Relaxed structures from a DFT study of Ru on W's site at the 1/2⟨111⟩ screw dislocation in W (Im-3m)

They can include metastable forms and reference structures, such as a clean host or a free molecule. Learned potentials proposed many of the starting structures, and made any amorphous part.

The defect in the dipole's cell (RuW692), relaxed in PBEsol with the first 510 atoms held:
693
Lattice="27.0911 -24.573 1.3645 27.0911 24.573 -1.3645 0 0 8.1959" pbc="T T T"
W 27.739 21.22 -1.048
W 14.846 12.286 -0.56
W 38.057 12.286 -0.622
W 18.725 10.058 -0.394
W 34.188 10.056 -0.444
W 18.725 14.513 -0.394
W 34.188 14.516 -0.444
W 18.73 5.598 -0.292
W 22.596 7.825 -0.271
W 30.321 7.82 -0.297
W 26.46 10.053 -0.285
W 22.595 12.285 -0.315
W 30.324 12.285 -0.341
W 26.46 14.517 -0.285
W 22.596 16.746 -0.27
W 30.321 16.75 -0.297
W 30.312 3.35 -0.165
W 26.457 5.587 -0.202
W 26.457 18.983 -0.201
W 30.312 21.222 -0.164
W 18.73 1.13 -0.056
W 9.648 3.382 -0.082
W 22.593 3.359 -0.137
W 44.512 5.593 -0.102
W 26.447 1.117 -0.048
W 26.448 23.455 -0.047
W 40.648 3.377 0.072
W 9.663 7.834 0.073
W 18.719 -3.354 0.215
W 34.16 -3.37 0.227
W 14.889 -1.138 0.218
W 38.027 -1.144 0.23
W 40.638 7.83 0.151
W 47.11 -3.366 0.29
W 13.558 5.616 0.33
W 13.552 10.061 0.293
W 4.501 -1.111 0.377
W 43.255 -1.134 0.372
W 50.966 -1.122 0.412
W 36.764 5.599 0.416
W 36.767 10.057 0.356
W 36.767 14.515 0.355
W 14.84 -5.6 0.491
W 8.349 1.134 0.536
W 47.103 1.11 0.531
W 17.436 7.83 0.506
W 32.897 7.823 0.546
W 17.432 12.285 0.46
W 32.9 12.285 0.502
W 32.897 16.749 0.546
W 38.052 -10.062 0.614
W 38.046 -5.617 0.577
W 21.306 10.056 0.584
W 29.036 10.053 0.603
W 25.172 12.285 0.616
W 21.306 14.514 0.584
W 29.035 14.518 0.603
W 13.577 1.143 0.677
W 36.715 1.137 0.689
W 17.444 3.369 0.681
W 32.885 3.353 0.693
W 21.307 5.595 0.679
W 29.031 5.586 0.688
W 25.172 7.822 0.658
W 25.172 16.748 0.659
W 21.307 18.976 0.68
W 29.031 18.985 0.689
W 10.966 -7.831 0.756
W 41.941 -7.835 0.835
W 10.956 -3.378 0.835
W 25.167 3.355 0.781
W 43.236 3.365 0.773
W 25.166 21.217 0.783
W 21.302 1.125 0.865
W 29.02 1.113 0.852
W 8.365 5.604 0.854
W 43.219 7.826 0.924
W 7.092 -5.594 1.009
W 41.956 -3.383 0.989
W 17.446 -1.116 1.026
W 25.157 -1.118 0.955
W 32.874 -1.131 0.963
W 45.821 -5.601 1.074
W 39.346 1.143 1.141
W 12.257 3.415 1.137
W 39.347 5.603 1.138
W 12.257 7.837 1.137
W 39.348 10.059 1.138
W 49.684 -3.36 1.23
W 7.067 -1.116 1.246
W 17.422 -5.593 1.263
W 36.739 -3.383 1.285
W 45.821 -1.131 1.311
W 16.141 10.059 1.327
W 35.477 12.286 1.317
W 16.141 14.512 1.328
W 36.754 -7.834 1.438
W 13.556 -3.378 1.437
W 3.211 1.126 1.408
W 49.675 1.114 1.422
W 16.149 5.603 1.419
W 35.477 7.826 1.351
W 35.476 16.746 1.351
W 13.547 -12.287 1.528
W 13.547 -7.831 1.515
W 35.459 3.365 1.501
W 20.017 7.828 1.501
W 23.884 10.054 1.53
W 31.611 10.053 1.461
W 20.015 12.285 1.454
W 27.748 12.285 1.518
W 23.884 14.516 1.531
W 31.611 14.518 1.461
W 20.017 16.743 1.502
W 10.935 1.141 1.594
W 41.98 1.137 1.584
W 7.069 3.37 1.591
W 45.81 3.354 1.582
W 23.882 5.591 1.617
W 31.605 5.588 1.551
W 27.747 7.82 1.56
W 27.747 16.75 1.561
W 23.882 18.98 1.618
W 31.605 18.983 1.552
W 40.643 -10.062 1.658
W 40.648 -5.617 1.696
W 16.163 1.133 1.737
W 31.592 1.111 1.744
W 20.019 3.365 1.655
W 27.739 3.351 1.683
W 27.739 21.22 1.684
W 9.673 -5.6 1.781
W 23.876 1.121 1.778
W 27.728 -23.452 1.859
W 44.527 -7.831 1.871
W 20.012 -1.111 1.896
W 27.729 -1.121 1.861
W 35.441 -1.134 1.903
W 10.956 5.617 1.943
W 41.931 5.599 1.859
W 41.928 10.058 1.919
W 44.535 -3.37 2.048
W 40.669 -1.142 2.046
W 5.793 -3.355 2.058
W 16.145 -3.365 2.138
W 9.624 -1.138 2.056
W 38.057 7.83 2.124
W 38.057 12.286 2.11
W 35.455 -5.603 2.22
W 1.929 -1.114 2.218
W 48.393 -1.127 2.232
W 38.048 3.378 2.202
W 14.85 7.834 2.201
W 14.846 12.286 2.172
W 16.128 -7.826 2.288
W 5.783 1.13 2.329
W 52.247 1.117 2.321
W 18.725 10.058 2.338
W 34.188 10.056 2.288
W 18.725 14.513 2.338
W 34.188 14.516 2.288
W 44.537 1.116 2.394
W 14.865 3.382 2.354
W 18.73 5.598 2.44
W 34.182 5.592 2.377
W 30.321 7.82 2.435
W 26.46 10.053 2.447
W 22.595 12.285 2.417
W 30.324 12.285 2.391
W 26.46 14.517 2.447
W 30.321 16.75 2.435
W 39.348 -12.287 2.501
W 12.256 -10.059 2.502
W 39.347 -7.838 2.502
W 12.257 -5.603 2.502
W 39.347 -3.416 2.502
W 12.258 -1.144 2.499
W 26.457 5.587 2.53
W 22.596 7.825 2.461
W 22.596 16.746 2.462
W 26.457 18.983 2.531
W 34.158 1.115 2.613
W 9.648 3.382 2.65
W 22.593 3.359 2.595
W 30.312 3.35 2.567
W 44.512 5.593 2.63
W 30.312 21.222 2.568
W 18.73 1.13 2.676
W 26.447 1.117 2.684
W 26.448 23.455 2.685
W 43.239 -5.604 2.786
W 22.584 -1.114 2.787
W 30.302 -1.126 2.774
W 40.648 3.377 2.804
W 9.663 7.834 2.805
W 8.368 -3.366 2.867
W 18.719 -3.354 2.947
W 40.638 7.83 2.883
W 34.16 -3.37 2.959
W 47.11 -3.366 3.022
W 14.889 -1.138 2.95
W 38.027 -1.144 2.962
W 13.552 10.061 3.025
W 4.501 -1.111 3.109
W 43.255 -1.134 3.104
W 50.966 -1.122 3.144
W 13.558 5.616 3.062
W 36.764 5.599 3.148
W 36.767 10.057 3.088
W 36.767 14.515 3.087
W 14.84 -5.6 3.223
W 17.436 7.83 3.238
W 17.432 12.285 3.192
W 32.9 12.285 3.234
W 38.052 -14.512 3.345
W 14.837 -10.058 3.283
W 38.052 -10.062 3.346
W 38.046 -5.617 3.309
W 8.349 1.134 3.268
W 47.103 1.11 3.263
W 32.897 7.823 3.278
W 21.306 10.056 3.316
W 29.036 10.053 3.335
W 25.172 12.285 3.348
W 21.306 14.514 3.316
W 29.035 14.518 3.335
W 32.897 16.749 3.278
W 13.577 1.143 3.409
W 36.715 1.138 3.421
W 17.444 3.369 3.413
W 32.885 3.353 3.425
W 21.307 5.595 3.411
W 29.031 5.586 3.42
W 25.172 7.822 3.39
W 25.172 16.748 3.391
W 21.307 18.976 3.412
W 29.031 18.985 3.421
W 10.966 -7.831 3.488
W 25.167 3.355 3.513
W 43.236 3.365 3.505
W 25.166 21.217 3.515
W 41.941 -7.835 3.567
W 10.956 -3.378 3.567
W 21.302 1.125 3.597
W 29.02 1.113 3.584
W 8.365 5.604 3.586
W 7.092 -5.594 3.741
W 41.956 -3.383 3.721
W 25.157 -1.118 3.687
W 32.874 -1.131 3.695
W 43.219 7.826 3.656
W 45.821 -5.601 3.806
W 17.446 -1.116 3.758
W 39.346 1.143 3.873
W 12.257 3.415 3.869
W 39.347 5.603 3.87
W 12.257 7.837 3.869
W 39.348 10.059 3.87
W 17.422 -5.593 3.995
W 36.739 -3.383 4.017
W 49.684 -3.36 3.962
W 7.067 -1.116 3.978
W 45.821 -1.131 4.042
W 35.477 12.286 4.049
W 3.211 1.126 4.14
W 35.477 7.826 4.083
W 16.141 10.059 4.059
W 16.141 14.512 4.06
W 35.476 16.746 4.083
W 13.547 -7.831 4.247
W 36.754 -7.834 4.17
W 13.556 -3.378 4.169
W 49.675 1.114 4.154
W 35.459 3.365 4.233
W 16.149 5.603 4.151
W 20.017 7.828 4.233
W 31.611 10.053 4.193
W 20.015 12.285 4.186
W 31.611 14.518 4.193
W 20.017 16.743 4.234
W 13.547 -12.287 4.26
W 10.935 1.141 4.326
W 41.98 1.137 4.316
W 7.069 3.37 4.323
W 45.811 3.354 4.314
W 23.882 5.591 4.349
W 31.605 5.588 4.283
W 27.747 7.82 4.292
W 23.884 10.054 4.262
W 27.748 12.285 4.25
W 23.884 14.516 4.263
W 27.747 16.75 4.293
W 31.605 18.983 4.283
W 40.643 -10.062 4.39
W 40.648 -5.617 4.428
W 20.019 3.365 4.387
W 27.739 3.351 4.415
W 23.882 18.98 4.35
W 27.739 21.22 4.416
W 9.673 -5.6 4.513
W 16.163 1.133 4.469
W 23.876 1.121 4.51
W 31.592 1.111 4.475
W 27.728 -23.452 4.591
W 44.527 -7.831 4.603
W 20.012 -1.111 4.628
W 27.729 -1.121 4.593
W 35.441 -1.134 4.635
W 41.931 5.599 4.591
W 10.956 5.617 4.675
W 41.928 10.058 4.651
W 5.793 -3.355 4.79
W 44.535 -3.37 4.78
W 9.624 -1.138 4.788
W 40.669 -1.142 4.778
W 38.057 12.286 4.842
W 16.145 -3.365 4.87
W 38.048 3.378 4.934
W 14.85 7.834 4.933
W 38.057 7.83 4.856
W 14.846 12.286 4.904
W 16.128 -7.827 5.02
W 35.455 -5.603 4.952
W 1.929 -1.114 4.95
W 48.393 -1.127 4.964
W 34.188 10.056 5.02
W 34.188 14.516 5.02
W 5.783 1.13 5.061
W 44.537 1.116 5.126
W 52.247 1.117 5.053
W 14.865 3.382 5.086
W 34.182 5.592 5.109
W 18.725 10.058 5.07
W 22.595 12.285 5.149
W 30.324 12.285 5.123
W 18.725 14.513 5.07
W 39.348 -12.287 5.233
W 12.256 -10.059 5.234
W 39.347 -7.838 5.234
W 12.257 -5.603 5.234
W 39.347 -3.416 5.234
W 12.258 -1.144 5.231
W 18.73 5.598 5.172
W 22.596 7.825 5.193
W 30.321 7.82 5.167
W 26.46 10.053 5.179
W 26.46 14.517 5.179
W 22.596 16.746 5.194
W 30.321 16.75 5.167
W 34.158 1.115 5.345
W 22.593 3.359 5.327
W 30.312 3.35 5.299
W 26.457 5.587 5.262
W 26.457 18.983 5.263
W 30.312 21.222 5.3
W 18.73 1.13 5.408
W 26.447 1.117 5.416
W 9.648 3.382 5.382
W 44.512 5.593 5.362
W 26.448 23.455 5.417
W 43.239 -5.604 5.518
W 22.584 -1.114 5.519
W 30.302 -1.126 5.506
W 40.648 3.377 5.536
W 9.663 7.834 5.537
W 8.368 -3.366 5.599
W 40.638 7.83 5.615
W 18.719 -3.354 5.679
W 34.16 -3.37 5.691
W 14.889 -1.138 5.682
W 38.027 -1.144 5.694
W 47.11 -3.366 5.754
W 4.501 -1.111 5.841
W 43.255 -1.134 5.836
W 13.558 5.616 5.794
W 13.552 10.061 5.757
W 36.767 10.057 5.819
W 36.767 14.515 5.819
W 50.966 -1.122 5.876
W 36.764 5.599 5.88
W 17.432 12.285 5.924
W 14.837 -10.058 6.015
W 14.84 -5.6 5.955
W 38.046 -5.617 6.041
W 8.349 1.134 6
W 47.103 1.11 5.995
W 17.436 7.83 5.97
W 32.897 7.823 6.01
W 21.306 10.056 6.048
W 32.9 12.285 5.966
W 21.306 14.514 6.048
W 32.897 16.749 6.01
W 38.052 -14.512 6.077
W 38.052 -10.062 6.078
W 13.577 1.143 6.141
W 17.444 3.369 6.145
W 21.307 5.595 6.143
W 25.172 7.822 6.122
W 29.036 10.053 6.067
W 25.172 12.285 6.08
W 29.035 14.518 6.067
W 25.172 16.748 6.123
W 21.307 18.976 6.144
W 10.966 -7.831 6.22
W 36.715 1.138 6.153
W 25.167 3.355 6.245
W 32.885 3.353 6.157
W 43.236 3.365 6.237
W 29.031 5.586 6.152
W 29.031 18.985 6.153
W 25.166 21.217 6.247
W 41.941 -7.835 6.299
W 10.956 -3.378 6.299
W 21.302 1.125 6.329
W 29.02 1.113 6.316
W 8.365 5.604 6.318
W 25.157 -1.118 6.419
W 32.874 -1.131 6.427
W 43.219 7.826 6.388
W 7.092 -5.594 6.473
W 45.821 -5.601 6.538
W 41.956 -3.383 6.453
W 17.446 -1.116 6.49
W 39.346 1.143 6.604
W 12.257 3.415 6.601
W 39.347 5.603 6.602
W 12.257 7.837 6.601
W 39.348 10.059 6.602
W 17.422 -5.593 6.727
W 36.739 -3.383 6.749
W 49.684 -3.36 6.693
W 7.067 -1.116 6.71
W 45.821 -1.131 6.774
W 35.477 7.826 6.815
W 16.141 10.059 6.791
W 35.477 12.286 6.781
W 16.141 14.512 6.792
W 35.476 16.746 6.815
W 36.754 -7.834 6.902
W 13.556 -3.378 6.901
W 3.211 1.126 6.872
W 49.675 1.114 6.886
W 16.149 5.603 6.883
W 31.611 10.053 6.925
W 20.015 12.285 6.918
W 31.611 14.518 6.926
W 13.547 -12.287 6.992
W 13.547 -7.831 6.979
W 41.98 1.137 7.048
W 35.459 3.365 6.965
W 45.81 3.354 7.046
W 31.605 5.588 7.015
W 20.017 7.828 6.965
W 27.747 7.82 7.024
W 23.884 10.054 6.994
W 27.748 12.285 6.982
W 23.884 14.516 6.995
W 20.017 16.743 6.966
W 27.747 16.75 7.025
W 31.605 18.983 7.016
W 40.643 -10.062 7.122
W 10.935 1.141 7.058
W 7.069 3.37 7.055
W 20.019 3.365 7.119
W 27.739 3.351 7.147
W 23.882 5.591 7.081
W 23.882 18.98 7.082
W 9.673 -5.6 7.245
W 40.648 -5.617 7.16
W 16.163 1.133 7.201
W 23.876 1.121 7.242
W 31.592 1.111 7.208
W 27.728 -23.452 7.323
W 44.527 -7.831 7.335
W 27.729 -1.121 7.325
W 41.931 5.599 7.323
W 20.012 -1.111 7.36
W 35.441 -1.134 7.367
W 10.956 5.617 7.407
W 41.928 10.058 7.383
W 5.793 -3.355 7.522
W 44.535 -3.37 7.512
W 9.624 -1.138 7.52
W 40.669 -1.142 7.51
W 16.145 -3.365 7.602
W 38.057 7.83 7.588
W 35.455 -5.603 7.684
W 1.929 -1.114 7.682
W 48.393 -1.127 7.696
W 38.048 3.378 7.666
W 14.85 7.834 7.665
W 16.128 -7.827 7.752
W 5.783 1.13 7.793
W 52.247 1.117 7.785
W 14.865 3.382 7.819
W 34.182 5.592 7.841
W 44.537 1.116 7.858
W 39.348 -12.287 7.966
W 12.256 -10.059 7.966
W 39.347 -7.838 7.966
W 12.257 -5.603 7.966
W 39.347 -3.416 7.966
W 12.258 -1.144 7.963
W 34.158 1.115 8.077
W 43.239 -5.604 8.25
W 30.302 -1.126 8.238
W 8.368 -3.366 8.331
W 22.584 -1.114 8.251
W 14.837 -10.058 8.748
W 38.052 -14.512 8.809
W 4.493 3.367 0.618
W 47.091 5.59 0.723
W 29.011 -3.36 1.044
W 25.148 -18.981 1.107
W 25.148 -5.59 1.109
W 21.293 -3.352 1.072
W 32.874 -18.973 1.198
W 21.285 -16.749 1.204
W 29.009 -16.748 1.175
W 25.154 -14.498 1.206
W 21.279 -12.286 1.247
W 28.986 -12.286 1.238
W 25.155 -10.073 1.206
W 21.285 -7.823 1.204
W 29.01 -7.823 1.176
W 32.874 -5.599 1.199
W 32.876 -14.513 1.302
W 32.877 -10.059 1.302
W 17.416 -14.516 1.35
W 17.417 -10.057 1.35
W 36.758 -12.287 1.467
W 23.866 -21.219 1.955
W 27.721 -18.978 2.021
W 27.721 -5.593 2.022
W 23.866 -3.353 1.956
W 31.584 -3.367 1.984
W 23.859 -16.748 2.078
W 31.585 -16.742 2.137
W 27.724 -14.526 2.104
W 23.848 -12.285 2.117
W 27.724 -10.045 2.105
W 23.859 -7.823 2.079
W 31.586 -7.83 2.138
W 20 -5.59 2.088
W 19.995 -14.518 2.178
W 31.587 -12.286 2.186
W 19.996 -10.054 2.178
W 35.463 -14.513 2.311
W 16.129 -12.286 2.321
W 35.463 -10.06 2.312
W 48.384 3.352 2.439
W 26.437 -21.217 2.856
W 26.438 -3.356 2.858
W 22.574 -18.985 2.95
W 30.297 -18.976 2.959
W 26.433 -16.742 2.979
W 22.575 -14.515 3.036
Ru 26.437 -12.286 3.022
W 22.575 -10.057 3.036
W 26.433 -7.829 2.98
W 22.574 -5.587 2.951
W 30.297 -5.596 2.959
W 18.707 -16.75 3.093
W 34.168 -16.742 3.133
W 30.292 -14.511 3.055
W 18.705 -12.286 3.137
W 30.292 -10.06 3.055
W 18.707 -7.824 3.093
W 34.168 -7.831 3.134
W 34.172 -12.286 3.18
W 4.494 3.366 3.35
W 47.091 5.589 3.455
W 29.01 -21.212 3.774
W 25.148 -18.982 3.839
W 25.148 -5.59 3.84
W 21.293 -3.352 3.804
W 29.01 -3.36 3.776
W 32.873 -18.972 3.93
W 21.284 -16.749 3.936
W 29.007 -16.744 3.908
W 25.139 -14.525 3.927
W 25.139 -10.046 3.927
W 21.284 -7.823 3.936
W 29.007 -7.827 3.91
W 32.873 -5.6 3.931
W 32.877 -14.513 4.033
W 21.283 -12.286 3.979
W 29.02 -12.285 3.958
W 32.877 -10.059 4.033
W 17.417 -14.516 4.082
W 17.418 -10.057 4.082
W 36.757 -12.287 4.199
W 23.865 -21.22 4.687
W 23.865 -3.352 4.688
W 31.585 -3.366 4.716
W 27.721 -18.978 4.752
W 23.857 -16.752 4.811
W 27.708 -14.497 4.825
W 23.878 -12.286 4.838
W 27.709 -10.073 4.825
W 23.857 -7.82 4.812
W 19.999 -5.589 4.82
W 27.721 -5.594 4.753
W 31.585 -16.742 4.869
W 19.995 -14.518 4.909
W 31.592 -12.286 4.919
W 19.996 -10.055 4.91
W 31.585 -7.83 4.87
W 35.463 -14.513 5.044
W 35.464 -10.06 5.044
W 16.128 -12.286 5.054
W 48.384 3.352 5.171
W 26.437 -21.216 5.588
W 26.437 -3.356 5.59
W 22.575 -18.982 5.683
W 30.296 -18.975 5.691
W 26.433 -16.745 5.711
W 26.433 -7.826 5.712
W 22.575 -5.59 5.684
W 30.296 -5.597 5.692
W 18.708 -16.749 5.825
W 22.571 -14.516 5.767
W 30.295 -14.513 5.786
W 26.433 -12.285 5.762
W 22.572 -10.056 5.767
W 30.295 -10.058 5.787
W 18.708 -7.824 5.825
W 34.168 -16.742 5.865
W 18.706 -12.286 5.869
W 34.168 -12.286 5.912
W 34.168 -7.831 5.865
W 4.493 3.366 6.082
W 47.091 5.591 6.187
W 29.01 -21.212 6.507
W 21.293 -3.352 6.536
W 29.01 -3.361 6.508
W 25.148 -18.983 6.572
W 29.004 -16.738 6.637
W 29.004 -7.833 6.638
W 25.148 -5.589 6.573
W 32.873 -18.971 6.662
W 21.284 -16.75 6.668
W 25.146 -14.513 6.652
W 21.289 -12.286 6.708
W 29.006 -12.286 6.684
W 25.146 -10.058 6.653
W 21.284 -7.822 6.669
W 32.873 -5.601 6.664
W 17.418 -14.516 6.815
W 32.878 -14.514 6.766
W 17.418 -10.057 6.815
W 32.878 -10.059 6.766
W 36.757 -12.287 6.931
W 23.866 -21.219 7.419
W 23.866 -3.354 7.42
W 31.584 -3.366 7.448
W 27.722 -18.98 7.484
W 23.862 -16.743 7.546
W 23.862 -7.829 7.547
W 27.722 -5.592 7.485
W 31.586 -16.743 7.6
W 19.994 -14.518 7.641
W 27.718 -14.513 7.575
W 23.86 -12.286 7.588
W 19.995 -10.054 7.641
W 27.718 -10.058 7.575
W 31.586 -7.829 7.601
W 20 -5.59 7.552
W 31.58 -12.286 7.654
W 35.462 -14.513 7.775
W 16.128 -12.286 7.786
W 35.462 -10.06 7.776
W 48.383 3.351 7.902
W 26.438 -21.216 8.32
W 26.438 -3.357 8.322
W 22.574 -18.984 8.414
W 30.295 -18.973 8.422
W 26.432 -16.745 8.444
W 26.432 -7.826 8.445
W 22.574 -5.588 8.415
W 30.295 -5.599 8.423
W 22.572 -14.517 8.5
W 30.295 -14.513 8.519
W 26.433 -12.285 8.479
W 22.572 -10.055 8.5
W 30.295 -10.059 8.52
W 18.708 -16.749 8.557
W 34.167 -16.742 8.597
W 18.708 -12.286 8.601
W 34.171 -12.286 8.643
W 18.708 -7.824 8.557
W 34.167 -7.831 8.598
W 29.011 -21.213 9.238

The defect in the perfect supercell (RuW215), relaxed in PBEsol with the first 36 atoms held:
216
Lattice="20.6059 0 -0.9107 11.5908 20.0759 0 0 0 8.1959" pbc="T T T"
W 7.727 8.923 0
W 11.591 11.153 0
W 23.182 13.384 0
W 19.318 15.615 0
W 10.303 8.923 0.911
W 6.439 11.153 0.911
W 18.03 13.384 0.911
W 21.894 15.615 0.911
W 9.015 6.692 1.821
W 9.015 11.153 1.821
W 20.606 13.384 1.821
W 20.606 17.845 1.821
W 7.727 8.923 2.732
W 11.591 11.153 2.732
W 23.182 13.384 2.732
W 19.318 15.615 2.732
W 10.303 8.923 3.643
W 6.439 11.153 3.643
W 18.03 13.384 3.643
W 21.894 15.615 3.643
W 9.015 6.692 4.553
W 9.015 11.153 4.553
W 20.606 13.384 4.553
W 20.606 17.845 4.553
W 7.727 8.923 5.464
W 11.591 11.153 5.464
W 23.182 13.384 5.464
W 19.318 15.615 5.464
W 10.303 8.923 6.375
W 6.439 11.153 6.375
W 18.03 13.384 6.375
W 21.894 15.615 6.375
W 9.015 6.692 7.285
W 9.015 11.153 7.285
W 20.606 13.384 7.285
W 20.606 17.845 7.285
W 7.726 0 0
W 15.46 0.004 -0.001
W 3.861 2.231 0
W 11.591 2.231 -0.001
Ru 19.318 2.23 -0.001
W 7.726 4.461 0
W 15.46 4.458 -0.001
W 23.176 4.458 0
W 3.862 6.69 0
W 11.591 6.692 0
W 19.318 6.685 -0.001
W 15.455 8.922 0
W 23.181 8.922 -0.001
W 19.318 11.153 0
W 7.728 13.385 0
W 15.454 13.385 0
W 11.59 15.616 0
W 27.046 15.615 0
W 15.453 17.847 0
W 23.182 17.846 0
W 30.909 17.852 0
W 2.57 0.003 0.91
W 10.304 0 0.91
W 6.439 2.231 0.91
W 14.169 2.231 0.91
W 10.304 4.461 0.91
W 18.025 4.47 0.914
W 6.439 6.692 0.91
W 14.168 6.69 0.91
W 21.892 6.69 0.91
W 18.031 8.921 0.91
W 14.167 11.153 0.911
W 21.893 11.152 0.911
W 10.303 13.384 0.911
W 25.759 13.385 0.91
W 14.166 15.615 0.91
W 18.03 17.846 0.91
W 25.759 17.847 0.91
W 29.617 20.07 0.914
W 5.15 0.001 1.821
W 12.881 0.001 1.821
W 20.595 0.02 1.805
W 1.296 2.232 1.824
W 9.015 2.231 1.821
W 16.763 2.232 1.807
W 20.595 4.444 1.807
W 5.15 4.461 1.821
W 12.881 4.461 1.821
W 16.741 6.693 1.822
W 5.151 8.921 1.821
W 12.879 8.923 1.822
W 20.605 8.92 1.82
W 16.742 11.153 1.821
W 24.469 11.153 1.822
W 12.879 13.385 1.821
W 9.016 15.616 1.821
W 16.741 15.616 1.821
W 24.47 15.615 1.822
W 12.877 17.848 1.82
W 28.333 17.844 1.822
W 7.727 0 2.732
W 15.457 0.003 2.731
W 3.865 2.231 2.733
W 11.592 2.231 2.732
W 19.318 2.231 2.739
W 7.727 4.461 2.732
W 15.457 4.46 2.731
W 23.179 4.46 2.731
W 3.862 6.69 2.731
W 11.592 6.691 2.732
W 19.318 6.689 2.732
W 15.456 8.92 2.733
W 23.181 8.922 2.732
W 19.318 11.152 2.732
W 7.727 13.384 2.733
W 15.454 13.384 2.732
W 11.59 15.617 2.731
W 27.047 15.618 2.733
W 15.453 17.847 2.731
W 23.183 17.846 2.732
W 2.573 0.001 3.641
W 10.304 0 3.643
W 18.033 0.005 3.639
W 6.437 2.231 3.643
W 14.174 2.231 3.638
W 21.89 2.231 3.639
W 10.304 4.461 3.643
W 18.032 4.458 3.639
W 6.439 6.691 3.642
W 14.167 6.692 3.643
W 21.89 6.685 3.639
W 18.03 8.922 3.643
W 14.167 11.152 3.643
W 21.893 11.152 3.643
W 10.303 13.385 3.642
W 25.758 13.385 3.642
W 14.166 15.616 3.642
W 10.303 17.849 3.642
W 18.03 17.846 3.642
W 25.758 17.846 3.643
W 12.875 17.853 4.548
W 5.15 0.001 4.553
W 12.88 0.001 4.552
W 20.604 0.004 4.556
W 9.015 2.231 4.553
W 16.746 2.231 4.556
W 5.15 4.461 4.553
W 12.88 4.461 4.553
W 20.603 4.457 4.555
W 16.746 6.685 4.558
W 5.151 8.921 4.553
W 12.879 8.921 4.553
W 20.605 8.922 4.552
W 16.743 11.152 4.553
W 24.469 11.152 4.554
W 12.878 13.385 4.553
W 9.016 15.616 4.554
W 16.742 15.616 4.553
W 24.471 15.617 4.553
W 28.337 17.853 4.557
W 7.726 0 5.463
W 15.457 0.002 5.464
W 3.856 2.231 5.468
W 11.593 2.231 5.463
W 19.318 2.232 5.456
W 7.726 4.461 5.463
W 15.457 4.46 5.465
W 3.863 6.691 5.463
W 11.591 6.691 5.464
W 19.317 6.688 5.464
W 15.455 8.922 5.464
W 23.18 8.919 5.463
W 19.318 11.152 5.464
W 7.729 13.386 5.464
W 15.454 13.385 5.464
W 11.59 15.616 5.463
W 27.046 15.616 5.464
W 15.454 17.846 5.463
W 23.182 17.846 5.464
W 30.909 17.849 5.464
W 2.573 0.002 6.375
W 10.303 0 6.374
W 18.041 0.018 6.388
W 6.438 2.231 6.374
W 14.165 2.231 6.373
W 21.873 2.23 6.388
W 18.041 4.442 6.389
W 2.573 4.459 6.375
W 10.303 4.461 6.374
W 6.438 6.691 6.375
W 14.168 6.69 6.375
W 21.894 6.693 6.373
W 18.031 8.921 6.375
W 14.167 11.153 6.374
W 21.894 11.153 6.374
W 10.303 13.385 6.375
W 25.758 13.385 6.374
W 14.165 15.617 6.373
W 18.029 17.846 6.375
W 25.759 17.848 6.375
W 5.149 0.001 7.285
W 12.88 0.001 7.285
W 9.015 2.231 7.285
W 16.734 2.23 7.282
W 5.149 4.461 7.285
W 12.88 4.461 7.285
W 20.61 4.468 7.281
W 16.744 6.69 7.286
W 5.151 8.922 7.284
W 12.88 8.922 7.285
W 20.605 8.921 7.285
W 16.742 11.152 7.285
W 24.469 11.152 7.286
W 12.879 13.384 7.285
W 9.016 15.617 7.286
W 16.742 15.614 7.285
W 24.47 15.616 7.285
W 12.88 17.844 7.284
W 28.335 17.848 7.286
W 11.596 20.069 8.191
